Relaxed point defects in ZnSnO3 (R3c)

Each is one defect in a periodic cell, named by the atoms that it adds and removes. Nearby atoms may have rearranged, and its site needn't be the most stable one. Unless it was free, the lattice is the bulk crystal's, which may come from another functional.

One interstitial S atom (O48SSn16Zn16), loosely relaxed in r2SCAN:
81
Lattice="-5.2697 -9.1274 0 -10.5394 0 0 -5.2697 -3.0425 -9.3479" pbc="T T T"
Zn -13.232 -7.569 -9.317
Zn -10.547 -3.037 -9.302
Sn -18.397 -10.597 -8.619
Sn -13.17 -10.618 -8.607
Sn -10.572 -6.086 -8.606
Sn -15.874 -6.038 -8.524
O -7.3 -6.429 -8.025
O -14.974 -4.317 -7.753
O -9.659 -10.625 -7.712
O -9.804 -4.441 -7.652
O -14.926 -10.799 -7.589
O -17.671 -9.058 -7.551
O -12.448 -8.987 -7.633
O -14.826 -7.495 -7.559
O -9.588 -7.496 -7.567
O -12.353 -6.231 -7.629
O -12.097 -2.954 -7.65
O -6.83 -2.928 -7.637
Zn -7.929 -4.537 -7.281
Zn -15.807 -9.13 -6.955
Zn -13.133 -4.528 -7.012
Zn -10.576 -9.024 -6.947
Sn -5.106 -2.821 -6.424
Sn -13.167 -7.609 -6.279
Sn -7.9 -7.543 -6.319
O -6.419 -5.368 -6.326
Sn -10.504 -3.047 -6.254
O -13.898 -3.134 -5.358
O -16.535 -10.591 -5.255
O -11.271 -10.471 -5.333
O -8.937 -9.012 -5.284
O -16.673 -7.873 -5.268
O -11.409 -7.766 -5.274
O -13.824 -5.977 -5.274
O -11.552 -4.506 -5.3
O -8.717 -3.224 -5.275
O -14.196 -9.06 -5.246
O -8.697 -6.024 -5.201
S -5.942 -4.561 -5.026
Zn -7.892 -10.565 -4.678
Zn -10.577 -6.099 -4.662
Zn -7.865 -1.54 -4.643
Zn -15.53 -6.489 -4.528
Sn -15.814 -9.228 -3.902
Sn -10.536 -9.101 -3.929
Sn -13.145 -4.514 -3.932
Sn -8.041 -4.595 -3.816
O -12.332 -9.303 -2.965
O -12.152 -6.029 -2.956
O -4.248 -1.456 -2.985
O -7.067 -9.301 -2.943
O -15.086 -7.543 -2.91
O -9.799 -7.506 -2.908
O -9.787 -4.71 -2.921
O -12.422 -2.918 -2.92
O -7.18 -2.934 -2.903
O -9.519 -1.5 -2.896
O -6.947 -6.03 -2.81
O -4.323 -4.684 -2.822
Zn -13.165 -7.61 -2.31
Zn -7.919 -7.63 -2.299
Zn -5.281 -3.017 -2.279
Zn -10.575 -3.041 -2.18
Sn -10.551 -6.091 -1.583
Sn -5.292 -6.054 -1.555
Sn -7.914 -1.511 -1.566
Sn -2.672 -1.508 -1.609
O -13.907 -8.959 -0.652
O -3.774 -2.944 -0.687
O -8.662 -9.013 -0.597
O -11.566 -7.554 -0.624
O -6.301 -7.548 -0.603
O -14.011 -6.218 -0.629
O -8.786 -6.226 -0.569
O -11.251 -4.445 -0.649
O -6.068 -4.449 -0.585
O -8.982 -2.948 -0.568
O -11.436 -1.666 -0.593
O -6.144 -1.663 -0.59
Zn -13.184 -4.514 -0.193
Zn -15.791 -9.124 -0.079

One interstitial S atom (O48SSn16Zn16, charge +2), loosely relaxed in r2SCAN:
81
Lattice="-5.2697 -9.1274 0 -10.5394 0 0 -5.2697 -3.0425 -9.3479" pbc="T T T"
Zn -15.914 -12.151 -9.347
Sn -18.446 -10.645 -8.696
Sn -13.181 -10.562 -8.589
Sn -15.732 -6.128 -8.584
Sn -10.609 -6.128 -8.579
O -6.909 -3.051 -7.762
O -12.392 -8.968 -7.669
O -14.752 -7.609 -7.666
O -12.382 -6.236 -7.658
O -7.085 -6.193 -7.749
O -15.046 -4.459 -7.654
O -9.729 -4.454 -7.74
O -14.959 -10.792 -7.643
O -9.642 -10.829 -7.624
O -17.732 -9.045 -7.63
O -9.521 -7.555 -7.64
O -12.143 -2.934 -7.633
Zn -15.833 -9.133 -7.027
Zn -10.529 -9.143 -7.047
Zn -13.17 -4.537 -7.041
Zn -7.909 -4.568 -6.839
Sn -13.176 -7.609 -6.298
Sn -7.918 -7.564 -6.319
Sn -10.497 -3.05 -6.318
Sn -5.306 -3.075 -6.324
Zn -18.444 -10.651 -5.476
O -11.311 -10.533 -5.41
O -8.957 -9.038 -5.352
O -16.648 -7.769 -5.396
O -13.972 -6.004 -5.351
O -11.581 -4.51 -5.384
O -14.048 -3.242 -5.359
O -16.521 -10.548 -5.347
O -14.172 -9.091 -5.333
O -11.394 -7.728 -5.335
O -8.656 -5.957 -5.322
O -6.331 -4.519 -5.33
O -8.732 -3.226 -5.33
Zn -10.54 -6.059 -4.677
Zn -5.301 -6.096 -4.67
Zn -7.892 -1.543 -4.672
Sn -15.747 -9.106 -4.015
Sn -10.584 -9.097 -4.033
Sn -13.203 -4.636 -4.035
Sn -7.909 -4.565 -3.92
O -12.328 -9.301 -3.011
O -15.032 -7.473 -3.02
O -9.786 -7.524 -2.993
O -12.128 -6.037 -3.021
O -6.862 -6.038 -2.998
O -9.713 -4.722 -3.002
O -4.416 -4.727 -2.994
O -7.151 -2.929 -2.997
O -9.51 -1.474 -2.997
O -4.419 -1.488 -2.966
S -2.659 -1.543 -3.026
O -6.863 -9.134 -2.866
O -12.436 -3.111 -2.899
Zn -13.162 -7.611 -2.398
Zn -7.929 -7.571 -2.305
Zn -5.311 -3.117 -2.262
Zn -10.5 -3.039 -2.279
Sn -10.543 -6.083 -1.649
Sn -5.267 -6.101 -1.643
Sn -7.897 -1.524 -1.645
O -13.901 -9.022 -0.672
O -11.589 -7.53 -0.674
O -14.032 -6.263 -0.664
O -8.746 -6.24 -0.682
O -6.025 -4.461 -0.669
O -8.928 -2.997 -0.665
O -8.751 -8.878 -0.597
O -6.297 -7.52 -0.592
O -11.27 -4.461 -0.626
O -3.741 -3.112 -0.58
O -11.223 -1.693 -0.6
O -6.133 -1.701 -0.615
Sn -2.629 -1.505 -0.613
Zn -7.901 -4.568 -0.059
Zn -15.742 -9.057 -0.014
Zn -13.142 -4.651 -0.005

One interstitial S atom (O48SSn16Zn16, charge +4), loosely relaxed in r2SCAN:
81
Lattice="-5.2697 -9.1274 0 -10.5394 0 0 -5.2697 -3.0425 -9.3479" pbc="T T T"
Sn -7.905 -4.564 -9.174
Sn -18.446 -10.651 -8.704
Sn -13.206 -10.554 -8.622
Sn -10.609 -6.163 -8.625
Sn -15.709 -6.107 -8.622
O -9.686 -10.86 -7.687
O -14.964 -10.798 -7.657
O -17.738 -9.007 -7.682
O -12.389 -8.988 -7.684
O -14.765 -7.599 -7.681
O -9.515 -7.563 -7.663
O -12.372 -6.234 -7.683
O -7.093 -6.067 -7.736
O -15.044 -4.462 -7.654
O -9.612 -4.515 -7.74
O -7.008 -3.112 -7.738
O -12.102 -2.958 -7.687
Zn -10.523 -9.156 -7.086
Zn -15.843 -9.132 -7.087
Zn -13.159 -4.534 -7.087
Zn -7.905 -4.567 -6.498
Sn -13.174 -7.607 -6.313
Sn -7.94 -7.565 -6.343
Sn -5.292 -3.094 -6.341
Sn -10.484 -3.039 -6.345
Zn -18.441 -10.649 -5.517
O -11.265 -10.562 -5.378
O -16.541 -10.532 -5.4
O -14.153 -9.107 -5.353
O -8.966 -9.068 -5.406
O -16.69 -7.793 -5.378
O -11.385 -7.708 -5.355
O -13.985 -6.01 -5.354
O -11.576 -4.473 -5.379
O -14.018 -3.229 -5.401
O -8.642 -5.989 -5.241
O -6.308 -4.492 -5.24
O -8.768 -3.222 -5.243
Zn -5.31 -6.13 -4.69
Zn -10.559 -6.031 -4.69
Zn -7.852 -1.539 -4.687
Sn -15.744 -9.149 -4.073
Sn -10.556 -9.065 -4.072
Sn -13.225 -4.61 -4.073
Sn -7.906 -4.566 -3.783
O -7.216 -9.418 -3.153
O -12.454 -2.74 -3.14
O -4.052 -1.54 -3.144
O -12.277 -9.304 -3.023
O -9.783 -7.552 -2.964
O -15.097 -7.534 -3.028
O -6.868 -6.093 -2.984
O -12.154 -5.98 -3.027
O -9.748 -4.697 -2.983
O -4.378 -4.697 -2.963
O -7.102 -2.903 -2.981
O -9.554 -1.444 -2.963
S -2.636 -1.52 -2.526
Zn -13.178 -7.606 -2.428
Zn -7.947 -7.6 -2.237
Zn -5.254 -3.081 -2.242
Zn -10.519 -3.009 -2.239
Sn -10.563 -6.062 -1.654
Sn -5.279 -6.117 -1.654
Sn -7.875 -1.515 -1.651
O -13.87 -9.024 -0.692
O -6.35 -7.597 -0.684
O -11.605 -7.499 -0.694
O -14.053 -6.303 -0.696
O -8.772 -6.229 -0.686
O -6.034 -4.485 -0.688
O -11.31 -4.4 -0.68
O -8.914 -2.985 -0.688
O -6.058 -1.701 -0.682
O -8.71 -8.964 -0.574
O -3.692 -3.062 -0.575
O -11.311 -1.669 -0.573
Zn -15.713 -9.078 -0.095
Zn -10.631 -9.067 -0.107
Zn -13.182 -4.676 -0.103
Zn -7.906 -4.565 -0.067

One interstitial S atom (O48SSn16Zn16, charge -1, atomic moments summing to 0.8 μB), loosely relaxed in r2SCAN:
81
Lattice="-5.2697 -9.1274 0 -10.5394 0 0 -5.2697 -3.0425 -9.3479" pbc="T T T"
Zn -10.55 -3.04 -9.3
Sn -18.429 -10.634 -8.614
Sn -13.182 -10.63 -8.625
Sn -10.564 -6.09 -8.583
Sn -15.885 -6.009 -8.491
O -7.299 -6.469 -7.933
O -14.835 -4.271 -7.936
O -9.675 -10.751 -7.654
O -12.47 -8.982 -7.663
O -12.063 -2.962 -7.668
O -6.901 -2.958 -7.656
O -14.927 -10.808 -7.592
O -12.352 -6.244 -7.633
O -9.784 -4.46 -7.611
O -17.68 -9.122 -7.539
O -9.646 -7.561 -7.546
O -14.847 -7.488 -7.532
Zn -7.909 -4.633 -7.09
Zn -10.609 -9.157 -6.982
Zn -15.808 -9.142 -6.978
Zn -13.098 -4.526 -7.013
O -6.078 -5.139 -6.462
Sn -5.204 -3.058 -6.444
Sn -13.163 -7.615 -6.279
Sn -7.96 -7.644 -6.347
Sn -10.492 -3.047 -6.248
O -11.286 -10.496 -5.397
O -13.862 -3.209 -5.426
O -16.519 -10.581 -5.255
O -14.201 -9.068 -5.265
O -8.93 -9.069 -5.256
O -16.733 -7.87 -5.307
O -11.406 -7.768 -5.275
O -13.841 -5.976 -5.293
O -8.612 -5.99 -5.288
O -11.512 -4.525 -5.281
O -8.699 -3.227 -5.263
Zn -15.735 -6.288 -4.984
Zn -18.424 -10.643 -4.705
Zn -10.52 -6.12 -4.663
Zn -7.862 -1.534 -4.622
S -5.736 -4.192 -4.409
Sn -10.555 -9.143 -3.954
Sn -15.823 -9.144 -3.92
Sn -13.14 -4.543 -3.934
Sn -7.992 -4.598 -3.83
O -12.343 -9.315 -2.982
O -9.821 -7.497 -2.967
O -15.095 -7.437 -3.023
O -12.146 -6.053 -2.961
O -12.408 -2.895 -2.963
O -4.271 -1.475 -2.966
O -7.067 -9.286 -2.943
O -9.771 -4.727 -2.949
O -9.573 -1.433 -2.878
O -7.309 -2.898 -2.803
O -7.013 -6.039 -2.745
O -4.058 -4.642 -2.513
Zn -13.2 -7.614 -2.365
Zn -7.964 -7.65 -2.308
Zn -10.563 -3.039 -2.196
Zn -5.322 -3.018 -2.231
Sn -10.571 -6.091 -1.588
Sn -5.274 -6.068 -1.601
Sn -2.67 -1.504 -1.62
Sn -7.964 -1.492 -1.526
O -8.685 -8.979 -0.652
O -13.924 -8.902 -0.729
O -11.285 -4.441 -0.652
O -11.57 -7.556 -0.619
O -6.287 -7.54 -0.595
O -6.049 -4.435 -0.612
O -9.021 -2.98 -0.578
O -3.744 -2.865 -0.587
O -11.456 -1.669 -0.582
O -6.168 -1.663 -0.567
O -14.05 -6.246 -0.543
O -8.826 -6.22 -0.549
Zn -13.218 -4.504 -0.261
Zn -15.795 -9.119 -0.095
Zn -7.948 -4.531 -0.011

One interstitial S atom (O48SSn16Zn16, charge +1, atomic moments summing to 0.8 μB), loosely relaxed in r2SCAN:
81
Lattice="-5.2697 -9.1274 0 -10.5394 0 0 -5.2697 -3.0425 -9.3479" pbc="T T T"
Zn -7.908 -7.596 -9.337
Sn -18.402 -10.632 -8.688
Sn -15.805 -6.128 -8.672
Sn -13.168 -10.651 -8.613
Sn -10.521 -6.093 -8.628
O -9.661 -10.847 -7.817
O -14.93 -4.559 -7.751
O -6.841 -3.087 -7.791
O -12.423 -9.002 -7.671
O -14.759 -7.55 -7.67
O -9.485 -7.561 -7.662
O -7.049 -6.256 -7.671
O -9.804 -4.449 -7.691
O -12.155 -3.003 -7.71
O -14.902 -10.796 -7.552
O -17.694 -9.031 -7.634
O -12.283 -6.283 -7.643
Zn -10.5 -9.141 -7.168
Zn -15.807 -9.101 -7.034
Zn -13.102 -4.619 -7.018
Zn -7.93 -4.579 -7.043
Sn -5.168 -3.19 -6.54
Sn -10.623 -3.061 -6.355
Sn -13.158 -7.605 -6.299
Sn -7.918 -7.62 -6.296
O -11.192 -10.557 -5.871
O -11.631 -4.525 -5.365
O -6.326 -4.493 -5.389
O -8.886 -3.364 -5.351
O -14.051 -3.21 -5.355
O -16.563 -10.552 -5.29
O -8.953 -9.078 -5.274
O -14.32 -8.963 -5.337
O -16.698 -7.729 -5.309
O -13.931 -5.983 -5.315
O -8.692 -6.011 -5.329
O -11.403 -7.807 -5.249
Zn -13.799 -10.692 -4.847
Zn -10.579 -6.06 -4.693
Zn -5.276 -6.052 -4.697
Zn -2.66 -1.546 -4.672
S -6.451 -1.957 -4.402
Sn -13.186 -4.551 -3.965
Sn -7.938 -4.626 -3.971
Sn -15.891 -9.047 -3.944
Sn -10.437 -8.973 -3.815
O -15.064 -7.461 -2.985
O -12.117 -6.01 -2.996
O -6.834 -6.018 -3.011
O -9.714 -4.693 -2.991
O -4.425 -4.684 -2.992
O -12.428 -2.908 -3.012
O -9.489 -1.413 -3.02
O -7.054 -9.239 -2.922
O -9.692 -7.373 -2.941
O -4.162 -1.39 -2.909
O -12.19 -9.169 -2.76
O -7.171 -3.104 -2.771
Zn -13.198 -7.547 -2.364
Zn -10.541 -3.008 -2.374
Zn -7.849 -7.549 -2.242
Zn -5.179 -3.006 -2.246
Sn -10.526 -6.035 -1.603
Sn -5.246 -6.046 -1.634
Sn -7.908 -1.512 -1.599
Sn -2.594 -1.503 -1.59
O -13.915 -8.993 -0.7
O -6.312 -7.502 -0.665
O -13.977 -6.229 -0.696
O -11.321 -4.441 -0.661
O -8.94 -3.001 -0.672
O -11.328 -1.69 -0.694
O -8.649 -9.005 -0.622
O -11.489 -7.509 -0.583
O -8.74 -6.232 -0.626
O -5.979 -4.48 -0.595
O -3.654 -2.973 -0.64
O -6.112 -1.714 -0.642
Zn -15.803 -9.083 -0.165
Zn -5.26 -0.027 -0.066
Zn -7.878 -4.556 -0.017

One interstitial S atom (O48SSn16Zn16, charge +3, atomic moments summing to 0.8 μB), loosely relaxed in r2SCAN:
81
Lattice="-5.2697 -9.1274 0 -10.5394 0 0 -5.2697 -3.0425 -9.3479" pbc="T T T"
Sn -7.908 -4.562 -9.33
Sn -18.446 -10.65 -8.688
Sn -13.201 -10.555 -8.618
Sn -10.609 -6.156 -8.614
Sn -15.716 -6.112 -8.616
O -7.111 -6.08 -7.78
O -9.617 -4.494 -7.778
O -6.989 -3.118 -7.78
O -9.678 -10.849 -7.671
O -17.732 -9.008 -7.676
O -12.397 -8.979 -7.687
O -14.753 -7.594 -7.686
O -12.373 -6.24 -7.681
O -15.042 -4.459 -7.655
O -12.108 -2.959 -7.678
O -14.965 -10.791 -7.647
O -9.52 -7.565 -7.647
Zn -10.534 -9.157 -7.072
Zn -15.838 -9.118 -7.069
Zn -13.156 -4.538 -7.072
Zn -7.905 -4.566 -6.587
Sn -13.174 -7.607 -6.313
Sn -7.929 -7.572 -6.334
Sn -5.29 -3.081 -6.338
Sn -10.497 -3.04 -6.335
Zn -18.443 -10.65 -5.369
O -16.541 -10.547 -5.357
O -11.301 -10.542 -5.425
O -14.17 -9.1 -5.359
O -8.946 -9.055 -5.355
O -16.653 -7.767 -5.424
O -11.385 -7.727 -5.358
O -13.973 -5.999 -5.366
O -11.574 -4.509 -5.412
O -14.032 -3.225 -5.368
O -8.64 -5.985 -5.274
O -6.312 -4.491 -5.276
O -8.766 -3.224 -5.276
Zn -10.547 -6.053 -4.683
Zn -5.301 -6.106 -4.679
Zn -7.876 -1.539 -4.681
Sn -15.748 -9.123 -4.051
Sn -10.573 -9.087 -4.053
Sn -13.206 -4.62 -4.057
Sn -7.908 -4.566 -3.839
O -12.311 -9.299 -3.029
O -6.977 -9.211 -2.981
O -15.062 -7.501 -3.037
O -9.797 -7.53 -2.985
O -6.87 -6.072 -2.989
O -12.142 -6.015 -3.035
O -9.732 -4.706 -2.991
O -4.397 -4.724 -2.986
O -12.416 -2.997 -2.992
O -7.121 -2.916 -2.988
O -9.519 -1.453 -2.989
O -4.318 -1.497 -3.026
S -2.643 -1.524 -2.73
Zn -13.173 -7.608 -2.408
Zn -7.948 -7.599 -2.273
Zn -5.267 -3.099 -2.256
Zn -10.512 -3.01 -2.262
Sn -10.558 -6.07 -1.66
Sn -5.275 -6.115 -1.657
Sn -7.881 -1.516 -1.657
O -13.879 -9.022 -0.685
O -11.604 -7.509 -0.687
O -14.047 -6.294 -0.684
O -8.763 -6.235 -0.692
O -6.031 -4.477 -0.688
O -8.921 -2.988 -0.686
O -8.723 -8.933 -0.593
O -6.323 -7.554 -0.635
O -11.285 -4.438 -0.645
O -3.715 -3.086 -0.591
O -11.283 -1.682 -0.598
O -6.104 -1.702 -0.641
Zn -15.727 -9.069 -0.099
Zn -10.641 -9.086 -0.093
Zn -13.162 -4.671 -0.094
Zn -7.907 -4.567 -0.067
